Relaxed surfaces of Re7Os (Fm-3m)

Miller indices refer to the conventional cell with roughly a = 7.8 Å. A slab's termination, or an adsorbate's site, needn't be the most stable one. Unless it was free, the lattice is the bulk crystal's, which may come from another functional.

A (111) slab (3 Os and 21 Re atoms), relaxed in r2SCAN with the first 8 atoms held:
24
Lattice="5.4934 0 0 -2.7467 4.7574 0 0 0 25.7334" pbc="T T F"
Os 0 0 11.745
Re 2.747 0 11.745
Re -1.373 2.379 11.745
Re 1.373 2.379 11.745
Re 0 1.586 13.988
Re 2.747 1.586 13.988
Re -1.373 3.965 13.988
Re 1.373 3.965 13.988
Re 0 1.586 7.32
Os 2.747 1.586 7.304
Re -1.373 3.964 7.32
Re 1.373 3.964 7.32
Re 1.379 0.796 9.407
Re 4.114 0.796 9.407
Re 0 3.172 9.421
Re 2.747 3.165 9.407
Re 1.367 0.789 16.328
Re 4.126 0.789 16.328
Os 0 3.172 16.326
Re 2.747 3.179 16.328
Re -1.372 2.38 18.419
Re 1.372 2.38 18.419
Re 0 4.755 18.419
Re 0 0 18.452

A (110) slab (4 Os and 28 Re atoms), relaxed in r2SCAN:
32
Lattice="5.4934 0 0 0 7.7688 0 0 0 25.5068" pbc="T T F"
Re 1.375 1.951 7.436
Re 4.118 1.951 7.436
Re 0 0.075 8.716
Re 2.747 0.095 8.744
Os 0 3.79 8.737
Re 2.747 3.799 8.75
Re 1.376 5.831 9.944
Re 4.118 5.831 9.944
Re 1.365 1.943 9.979
Re 4.129 1.943 9.979
Re 0 3.934 11.37
Re 2.747 3.908 11.375
Re 0 7.726 11.368
Os 2.747 7.712 11.365
Re 1.38 5.83 12.677
Re 4.114 5.83 12.677
Re 1.367 1.945 12.829
Re 4.127 1.945 12.829
Re 0 0.023 14.131
Re 2.747 0.05 14.137
Os 0 3.828 14.142
Re 2.747 3.842 14.139
Re 1.382 5.828 15.527
Re 4.111 5.828 15.527
Re 1.371 1.946 15.563
Re 4.123 1.946 15.563
Re 0 3.98 16.763
Re 2.747 3.96 16.791
Re 0 7.684 16.757
Os 2.747 7.674 16.77
Re 1.371 5.836 18.071
Re 4.122 5.836 18.071

A (331) slab (6 Os and 42 Re atoms), relaxed in r2SCAN with the first 16 atoms held:
48
Lattice="5.4934 0 0 2.7467 11.9726 0 0 0 24.3226" pbc="T T F"
Re 2.747 5.041 10.825
Os 5.493 5.041 10.825
Re 4.12 11.027 10.825
Re 6.867 11.027 10.825
Re 2.747 1.26 11.716
Re 5.493 1.26 11.716
Re 4.12 7.247 11.716
Re 6.867 7.247 11.716
Re 1.373 3.466 12.607
Re 4.12 3.466 12.607
Os 2.747 9.452 12.607
Re 5.493 9.452 12.607
Re 2.747 5.671 13.498
Re 5.493 5.671 13.498
Re 4.12 11.658 13.498
Re 6.867 11.658 13.498
Re 1.367 2.273 7.435
Re 4.126 2.273 7.435
Os 2.747 8.266 7.423
Re 5.494 8.256 7.445
Re 2.747 4.401 8.236
Re 5.493 4.378 8.271
Re 4.115 10.364 8.276
Re 6.871 10.364 8.276
Os 2.747 0.634 8.977
Re 5.493 0.637 8.965
Re 4.119 6.625 8.973
Re 6.868 6.624 8.974
Re 1.389 2.832 9.901
Re 4.103 2.832 9.901
Re 2.746 8.833 9.917
Re 5.493 8.806 9.916
Os 2.747 1.903 14.416
Re 5.494 1.9 14.422
Re 4.129 7.886 14.42
Re 6.86 7.887 14.421
Re 2.747 10.092 15.325
Re 1.38 4.1 15.351
Re 4.114 4.1 15.352
Re 5.494 10.099 15.383
Re 1.37 0.354 16.063
Re 4.123 0.354 16.063
Re 2.748 6.339 16.054
Os 5.494 6.341 16.059
Re 2.746 2.445 16.892
Re 5.494 2.468 16.898
Re 4.12 8.439 16.887
Re 6.867 8.44 16.887
